Relaxed structures: Fd-3m ScNi2(111) on Cmce LaOS(111)

6 cells of ScNi2(111) on 2 of LaOS(111), with [10-1] along [11-2]; the film is strained by −0.3% and −4.2% in the plane and +1.8% along its normal. The learned potential PET-MAD placed the film on the substrate, for up to three pairs of terminations. DFT then relaxed up to 6 Å on each side of the interface, with the rest of the substrate held and the rest of the film rigid, and the same atoms of each slab alone.

The strained slab of Fd-3m ScNi2(111) alone (72 Ni and 36 Sc atoms), relaxed in r2SCAN+rVV10:
108
Lattice="4.8002 8.0192 0 -9.6598 8.0192 0 0 0 24" pbc="T T F"
Ni 0.083 0.682 6.775
Ni -1.121 2.672 6.762
Ni 1.27 2.675 6.76
Ni -2.337 4.691 6.774
Ni 2.483 4.691 6.775
Ni -5.97 6.684 6.761
Ni -3.541 6.682 6.762
Ni -1.15 6.685 6.76
Ni 1.28 6.682 6.762
Ni 3.67 6.685 6.761
Ni -4.757 8.701 6.774
Ni 0.064 8.701 6.774
Ni -5.96 10.691 6.763
Ni -3.57 10.694 6.761
Ni -1.14 10.692 6.762
Ni 1.25 10.694 6.76
Ni -2.357 12.711 6.775
Ni -3.56 14.701 6.763
Sc -4.749 4.681 7.928
Sc 0.071 4.681 7.925
Sc -7.169 8.691 7.927
Sc -2.349 8.691 7.925
Sc 2.471 8.691 7.927
Sc -4.769 12.7 7.929
Ni -2.335 3.328 8.674
Ni -4.755 7.337 8.674
Ni 0.064 7.337 8.674
Ni -7.176 11.347 8.674
Ni -2.355 11.347 8.674
Ni -4.775 15.357 8.674
Sc 0.077 1.986 9.161
Sc -7.163 5.995 9.161
Sc -2.342 5.996 9.161
Sc 2.476 5.995 9.161
Sc -4.763 10.004 9.161
Sc 0.057 10.004 9.161
Ni -2.332 1.973 10.652
Ni -3.538 3.981 10.66
Ni -1.131 3.98 10.655
Ni 1.282 3.981 10.661
Ni -4.751 5.982 10.652
Ni 0.068 5.982 10.652
Ni -8.37 7.99 10.655
Ni -5.958 7.991 10.661
Ni -3.55 7.989 10.655
Ni -1.138 7.991 10.661
Ni 1.27 7.989 10.655
Ni 3.682 7.991 10.661
Ni -7.171 9.992 10.652
Ni -2.351 9.992 10.652
Ni -5.97 11.999 10.655
Ni -3.558 12 10.661
Ni -1.15 11.999 10.655
Ni -4.771 14.002 10.652
Sc 0.081 1.973 12.128
Sc -7.159 5.983 12.128
Sc -2.339 5.983 12.128
Sc 2.481 5.983 12.128
Sc -4.759 9.992 12.128
Sc 0.061 9.992 12.128
Ni -4.747 4.627 12.656
Ni 0.073 4.627 12.656
Ni -7.167 8.636 12.656
Ni -2.347 8.636 12.656
Ni 2.473 8.636 12.656
Ni -4.766 12.646 12.656
Sc -2.33 3.279 13.137
Sc -4.75 7.288 13.137
Sc 0.07 7.288 13.137
Sc -7.17 11.298 13.137
Sc -2.35 11.298 13.137
Sc -4.77 15.308 13.137
Ni -1.129 1.268 14.666
Ni 0.077 3.279 14.669
Ni -5.947 5.279 14.665
Ni -3.549 5.277 14.666
Ni -1.127 5.279 14.665
Ni 1.271 5.277 14.666
Ni -7.162 7.288 14.669
Ni -2.342 7.288 14.669
Ni 2.478 7.288 14.669
Ni -8.367 9.289 14.665
Ni -5.969 9.287 14.666
Ni -3.547 9.289 14.665
Ni -1.149 9.287 14.666
Ni 1.273 9.289 14.665
Ni -4.762 11.298 14.669
Ni 0.058 11.298 14.669
Ni -5.967 13.299 14.665
Ni -3.569 13.297 14.666
Sc -2.329 3.277 16.061
Sc -4.748 7.287 16.061
Sc 0.072 7.287 16.061
Sc -7.168 11.296 16.061
Sc -2.348 11.296 16.061
Sc -4.768 15.306 16.061
Ni 0.085 1.926 16.644
Ni -2.335 5.936 16.644
Ni 2.485 5.936 16.644
Ni -4.755 9.945 16.644
Ni 0.065 9.945 16.644
Ni -2.355 13.955 16.644
Sc -4.737 4.568 17.209
Sc 0.083 4.568 17.209
Sc -7.157 8.578 17.209
Sc -2.337 8.578 17.209
Sc 2.483 8.578 17.209
Sc -4.756 12.587 17.209
